Relaxed point defects in Ba4Li3CuAs4 (P63/mmc)

Each is one defect in a periodic cell, named by the atoms that it adds and removes. Nearby atoms may have rearranged, and its site needn't be the most stable one. Unless it was free, the lattice is the bulk crystal's, which may come from another functional.

One As vacancy (As63Ba64Cu16Li48, charge +3), relaxed in r2SCAN:
191
Lattice="0 0 -17.9275 -9.0874 -15.7399 0 -18.1749 0 0" pbc="T T T"
As -20.493 -14.4 -15.684
As -15.859 -14.403 -15.685
As -24.936 -14.341 -15.682
As -11.417 -14.34 -15.684
Li -9.089 -13.484 -15.684
Cu -22.68 -13.139 -15.683
Li -18.174 -13.086 -15.685
Cu -13.671 -13.139 -15.685
As -22.765 -10.583 -15.684
As -13.584 -10.585 -15.684
As -18.174 -10.489 -15.685
Li -20.437 -9.183 -15.685
Li -15.907 -9.183 -15.685
Li -11.675 -8.999 -15.685
Li -6.492 -8.993 -15.69
As -11.257 -6.553 -15.683
As -6.92 -6.551 -15.683
As -20.412 -6.538 -15.685
As -15.938 -6.537 -15.685
Cu -18.176 -5.246 -15.684
Li -13.631 -5.24 -15.685
Cu -9.089 -5.201 -15.684
Li -4.541 -5.24 -15.685
As -18.174 -2.662 -15.685
As -9.086 -2.675 -15.684
As -13.633 -2.624 -15.685
As -4.54 -2.625 -15.685
Li -15.895 -1.318 -15.685
Li -11.384 -1.326 -15.685
Li -6.787 -1.327 -15.685
Li -2.275 -1.315 -15.685
Ba -20.413 -11.804 -13.427
Ba -15.935 -11.803 -13.429
Ba -18.175 -7.857 -13.44
Ba -22.658 -7.835 -13.353
Ba -13.687 -7.835 -13.355
Ba -20.436 -3.942 -13.441
Ba -15.913 -3.941 -13.441
Ba -11.376 -3.907 -13.429
Ba -6.799 -3.907 -13.427
Ba -18.172 -0.065 -13.354
Ba -13.615 -0.027 -13.428
Ba -9.088 0.001 -13.44
Ba -4.56 -0.028 -13.428
Ba -24.851 -11.886 -13.315
Ba -11.498 -11.883 -13.316
Ba -9.09 -7.71 -13.314
As -9.088 -13.055 -11.256
Cu -9.087 -10.493 -11.258
As -11.306 -9.212 -11.254
As -6.866 -9.209 -11.25
Li -24.962 -14.443 -11.157
Li -20.469 -14.415 -11.193
Li -15.885 -14.416 -11.194
Li -11.39 -14.443 -11.157
As -22.718 -13.116 -11.199
As -18.176 -13.065 -11.203
As -13.632 -13.117 -11.199
Li -22.69 -10.509 -11.154
Cu -18.173 -10.485 -11.185
Li -13.661 -10.51 -11.156
As -20.398 -9.205 -11.193
As -15.949 -9.204 -11.192
Li -20.401 -6.53 -11.168
Li -15.95 -6.53 -11.169
Li -11.359 -6.524 -11.155
Li -6.817 -6.523 -11.155
As -18.174 -5.246 -11.196
As -13.635 -5.193 -11.192
As -9.087 -5.245 -11.2
As -4.541 -5.194 -11.193
Li -18.175 -2.676 -11.169
Cu -13.635 -2.626 -11.185
Li -9.088 -2.646 -11.193
Cu -4.536 -2.626 -11.185
As -15.858 -1.34 -11.193
As -11.402 -1.336 -11.202
As -6.769 -1.337 -11.202
As -2.315 -1.339 -11.192
Ba -9.087 0.001 -8.953
Ba -20.436 -11.806 -8.944
Ba -15.913 -11.807 -8.945
Ba -11.357 -11.803 -8.941
Ba -6.818 -11.803 -8.941
Ba -22.704 -7.86 -8.934
Ba -18.176 -7.865 -8.95
Ba -13.644 -7.861 -8.935
Ba -9.087 -7.871 -8.94
Ba -20.444 -3.937 -8.95
Ba -15.905 -3.936 -8.95
Ba -11.361 -3.925 -8.945
Ba -6.812 -3.925 -8.944
Ba -18.174 -0.014 -8.936
Ba -13.624 -0.006 -8.945
Ba -4.551 -0.006 -8.945
As -24.949 -14.399 -6.72
As -20.489 -14.402 -6.721
As -15.861 -14.404 -6.722
As -11.401 -14.398 -6.721
Cu -22.718 -13.117 -6.72
Li -18.173 -13.09 -6.721
Cu -13.634 -13.117 -6.72
Li -9.086 -13.09 -6.721
As -22.722 -10.542 -6.721
As -18.174 -10.496 -6.721
As -13.625 -10.543 -6.721
As -9.087 -10.492 -6.721
Li -20.412 -9.199 -6.721
Li -15.933 -9.199 -6.721
Li -11.335 -9.194 -6.721
Li -6.836 -9.194 -6.721
As -20.406 -6.535 -6.72
As -15.944 -6.534 -6.721
As -11.313 -6.537 -6.72
As -6.862 -6.536 -6.72
Cu -18.176 -5.246 -6.72
Li -13.63 -5.209 -6.721
Cu -9.089 -5.243 -6.719
Li -4.541 -5.209 -6.72
As -18.174 -2.668 -6.721
As -9.086 -2.671 -6.721
As -13.628 -2.621 -6.721
As -4.546 -2.621 -6.721
Li -15.87 -1.331 -6.721
Li -11.38 -1.324 -6.721
Li -6.791 -1.324 -6.721
Li -2.301 -1.33 -6.721
Ba -20.436 -11.807 -4.497
Ba -15.913 -11.807 -4.497
Ba -11.357 -11.803 -4.5
Ba -6.819 -11.803 -4.5
Ba -22.703 -7.86 -4.506
Ba -18.175 -7.866 -4.493
Ba -13.645 -7.861 -4.507
Ba -9.087 -7.872 -4.5
Ba -20.444 -3.937 -4.492
Ba -15.905 -3.936 -4.492
Ba -11.363 -3.924 -4.497
Ba -6.812 -3.924 -4.498
Ba -18.174 -0.014 -4.506
Ba -13.624 -0.007 -4.497
Ba -9.088 0.001 -4.489
Ba -4.55 -0.006 -4.498
Li -24.962 -14.444 -2.287
Li -11.39 -14.443 -2.285
Li -22.691 -10.51 -2.285
Cu -18.173 -10.486 -2.258
Li -13.661 -10.51 -2.287
As -15.949 -9.204 -2.25
Li -20.4 -6.53 -2.276
Li -15.95 -6.53 -2.274
Li -11.36 -6.524 -2.288
Li -6.817 -6.523 -2.284
Li -18.176 -2.676 -2.273
Cu -13.635 -2.626 -2.257
Cu -4.536 -2.626 -2.258
Li -20.469 -14.415 -2.249
Li -15.885 -14.416 -2.249
As -22.718 -13.116 -2.245
As -18.175 -13.065 -2.24
As -13.632 -13.117 -2.243
As -9.088 -13.056 -2.184
Cu -9.085 -10.493 -2.17
As -20.398 -9.205 -2.249
As -11.306 -9.212 -2.185
As -6.867 -9.209 -2.183
As -18.174 -5.246 -2.247
As -13.635 -5.194 -2.25
As -9.087 -5.245 -2.244
As -4.541 -5.193 -2.25
Li -9.089 -2.646 -2.249
As -15.858 -1.341 -2.249
As -11.403 -1.335 -2.238
As -6.77 -1.338 -2.24
As -2.315 -1.339 -2.249
Ba -24.85 -11.888 -0.124
Ba -11.499 -11.885 -0.126
Ba -22.657 -7.835 -0.09
Ba -13.688 -7.836 -0.088
Ba -9.091 -7.708 -0.125
Ba -18.173 -0.064 -0.088
Ba -20.414 -11.803 -0.014
Ba -15.935 -11.804 -0.014
Ba -18.175 -7.857 -0.002
Ba -20.436 -3.941 -0.002
Ba -15.913 -3.941 -0.002
Ba -11.377 -3.908 -0.013
Ba -6.799 -3.907 -0.014
Ba -13.616 -0.027 -0.014
Ba -9.088 0.001 -0.002
Ba -4.559 -0.027 -0.015

One Li vacancy (As64Ba64Cu16Li47, charge -1), relaxed in r2SCAN:
191
Lattice="0 0 -17.9275 -9.0874 -15.7399 0 -18.1749 0 0" pbc="T T T"
Ba -20.449 -11.806 -17.924
Ba -15.898 -11.806 -17.924
Ba -18.174 -7.865 -17.922
Ba -9.086 -7.848 -17.925
Ba -9.088 -15.616 -17.796
Ba -11.263 -11.844 -17.809
Ba -6.911 -11.845 -17.806
As -24.835 -14.462 -15.686
As -11.514 -14.46 -15.687
As -20.454 -14.402 -15.686
As -15.895 -14.404 -15.687
Cu -22.68 -13.142 -15.685
Li -18.173 -13.076 -15.686
Cu -13.668 -13.142 -15.687
As -22.718 -10.544 -15.686
As -18.173 -10.485 -15.687
As -13.627 -10.544 -15.687
As -9.085 -10.355 -15.687
Li -20.42 -9.194 -15.686
Li -15.926 -9.193 -15.687
Li -11.33 -9.143 -15.688
Li -6.84 -9.141 -15.686
As -20.404 -6.528 -15.686
As -15.946 -6.526 -15.686
As -11.328 -6.505 -15.687
As -6.847 -6.504 -15.686
Cu -18.176 -5.235 -15.686
Li -13.631 -5.214 -15.687
Cu -9.088 -5.232 -15.687
Li -4.543 -5.214 -15.686
As -18.173 -2.656 -15.686
As -9.086 -2.665 -15.686
As -13.61 -2.642 -15.686
As -4.562 -2.641 -15.686
Li -15.827 -1.341 -15.686
Li -11.377 -1.326 -15.686
Li -6.794 -1.327 -15.686
Li -2.345 -1.34 -15.686
Ba -9.088 -15.617 -13.575
Ba -11.262 -11.844 -13.566
Ba -6.911 -11.845 -13.567
Ba -18.174 -7.865 -13.451
Ba -18.174 -15.734 -13.443
Ba -20.449 -11.806 -13.448
Ba -15.898 -11.806 -13.449
Ba -13.625 -7.867 -13.447
Ba -4.547 -7.867 -13.446
Ba -9.087 -7.849 -13.449
Ba -15.899 -3.925 -13.447
Ba -11.358 -3.929 -13.441
Ba -6.815 -3.93 -13.441
Ba -2.275 -3.925 -13.446
Ba -13.609 -0.006 -13.441
Ba -4.564 -0.006 -13.442
Li -22.742 -10.535 -11.258
Li -13.607 -10.536 -11.259
Li -18.175 -2.621 -11.258
Li -24.964 -14.406 -11.238
Li -20.476 -14.408 -11.203
Li -15.875 -14.409 -11.203
Li -11.386 -14.405 -11.237
As -22.722 -13.114 -11.217
As -18.175 -13.062 -11.202
As -13.627 -13.115 -11.219
As -9.087 -13.065 -11.201
Cu -18.172 -10.489 -11.21
Cu -9.085 -10.494 -11.224
As -20.406 -9.205 -11.211
As -15.94 -9.202 -11.212
As -11.312 -9.21 -11.223
As -6.86 -9.208 -11.221
Li -20.419 -6.537 -11.21
Li -15.931 -6.536 -11.211
Li -11.329 -6.541 -11.206
Li -6.847 -6.54 -11.206
As -18.175 -5.234 -11.212
As -13.632 -5.195 -11.203
As -9.087 -5.235 -11.187
As -4.544 -5.195 -11.203
Cu -13.63 -2.618 -11.203
Li -9.087 -2.649 -11.19
Cu -4.54 -2.618 -11.203
As -15.859 -1.327 -11.212
As -11.395 -1.334 -11.188
As -6.777 -1.336 -11.187
As -2.312 -1.325 -11.213
Ba -22.727 -15.729 -8.968
Ba -18.174 -15.732 -8.96
Ba -13.621 -15.729 -8.968
Ba -9.086 -15.733 -8.986
Ba -20.456 -11.798 -8.97
Ba -15.893 -11.798 -8.97
Ba -11.36 -11.803 -8.983
Ba -6.813 -11.803 -8.982
Ba -18.174 -7.865 -8.966
Ba -13.627 -7.876 -8.971
Ba -9.087 -7.876 -8.969
Ba -4.546 -7.876 -8.971
Ba -20.438 -3.924 -8.969
Ba -15.91 -3.924 -8.969
Ba -11.361 -3.933 -8.96
Ba -6.813 -3.933 -8.96
As -24.95 -14.398 -6.723
As -20.493 -14.394 -6.722
As -15.858 -14.396 -6.723
As -11.4 -14.396 -6.723
Cu -22.725 -13.11 -6.723
Li -18.174 -13.074 -6.723
Cu -13.627 -13.11 -6.723
Li -9.086 -13.081 -6.723
As -22.718 -10.538 -6.723
As -18.174 -10.485 -6.722
As -13.629 -10.537 -6.723
As -9.086 -10.491 -6.723
Li -20.418 -9.194 -6.723
Li -15.928 -9.193 -6.723
Li -11.329 -9.201 -6.723
Li -6.842 -9.2 -6.723
As -20.403 -6.532 -6.723
As -15.948 -6.529 -6.723
As -11.318 -6.537 -6.723
As -6.858 -6.534 -6.723
Cu -18.176 -5.241 -6.722
Li -13.636 -5.214 -6.723
Cu -9.089 -5.248 -6.723
Li -4.537 -5.214 -6.723
As -18.173 -2.667 -6.723
As -9.086 -2.668 -6.723
As -13.636 -2.618 -6.723
As -4.536 -2.618 -6.723
Li -15.879 -1.319 -6.723
Li -11.391 -1.32 -6.723
Li -6.78 -1.321 -6.723
Li -2.292 -1.318 -6.723
Ba -22.727 -15.729 -4.477
Ba -18.174 -15.732 -4.485
Ba -13.621 -15.729 -4.478
Ba -9.086 -15.733 -4.459
Ba -24.988 -11.804 -4.463
Ba -20.456 -11.798 -4.475
Ba -15.893 -11.798 -4.475
Ba -11.36 -11.803 -4.463
Ba -18.174 -7.865 -4.48
Ba -13.628 -7.876 -4.474
Ba -9.087 -7.876 -4.476
Ba -4.546 -7.877 -4.474
Ba -20.438 -3.924 -4.476
Ba -15.91 -3.923 -4.476
Ba -11.361 -3.933 -4.486
Ba -6.812 -3.933 -4.486
As -9.087 -5.234 -2.258
Li -9.087 -2.649 -2.256
As -11.395 -1.333 -2.258
As -6.777 -1.336 -2.258
Li -24.965 -14.406 -2.207
Li -20.476 -14.408 -2.242
Li -15.875 -14.409 -2.242
Li -11.386 -14.405 -2.208
As -22.722 -13.115 -2.227
As -18.175 -13.062 -2.244
As -13.627 -13.114 -2.227
As -9.087 -13.065 -2.244
Li -22.742 -10.536 -2.187
Cu -18.172 -10.489 -2.235
Li -13.607 -10.535 -2.188
Cu -9.084 -10.494 -2.221
As -20.406 -9.205 -2.234
As -15.94 -9.202 -2.234
As -11.312 -9.21 -2.223
As -6.859 -9.208 -2.224
Li -20.419 -6.537 -2.235
Li -15.932 -6.536 -2.235
Li -11.329 -6.541 -2.24
Li -6.847 -6.54 -2.24
As -18.175 -5.234 -2.233
As -13.632 -5.195 -2.243
As -4.544 -5.195 -2.242
Li -18.175 -2.621 -2.187
Cu -13.63 -2.618 -2.242
Cu -4.54 -2.618 -2.242
As -15.859 -1.328 -2.233
As -2.313 -1.325 -2.233
Ba -18.175 -15.734 -0.002
Ba -13.626 -7.866 0
Ba -4.547 -7.867 0.001
Ba -15.899 -3.925 0.002
Ba -11.358 -3.929 -0.005
Ba -6.815 -3.93 -0.004
Ba -2.275 -3.925 0.002
Ba -13.61 -0.006 -0.003
Ba -4.565 -0.006 -0.004
